Relaxed structures: NiIn with Zn on 5 of 12 Ni sites and Al on 1 of 12 In sites

The cell and atoms relaxed within their starting symmetry. The learned potential PET-MAD chose the sites of any additives.

The crystal (AlIn11Ni7Zn5), relaxed in r2SCAN:
24
Lattice="7.05 -0.0788 -0.0516 -1.3753 6.9129 0.0602 -2.9081 -3.3464 8.8982" pbc="T T T"
In 2.866 3.401 0.023
In 3.399 -0.071 1.615
In -0.67 3.597 1.581
Zn -1.063 0.901 2.234
Ni 4.025 2.442 2.163
Ni 1.769 4.311 2.244
Ni 0.888 -0.73 2.258
In 1.509 1.787 2.844
In 4.216 5.023 2.838
Zn -0.042 0.045 4.526
In -2.152 1.851 4.546
Zn 2.772 3.484 4.537
In 0.64 5.182 4.455
In -1.472 -1.659 6.205
In 1.357 1.775 6.202
Ni 0.98 -0.901 6.671
Ni -1.069 0.982 6.697
Ni -3.126 2.705 6.73
Ni 1.617 4.329 6.715
Al -0.744 3.502 7.15
In 3.473 0.009 7.196
Zn 1.968 -1.776 8.795
Zn -2.081 1.86 8.842
In 2.804 3.449 8.824
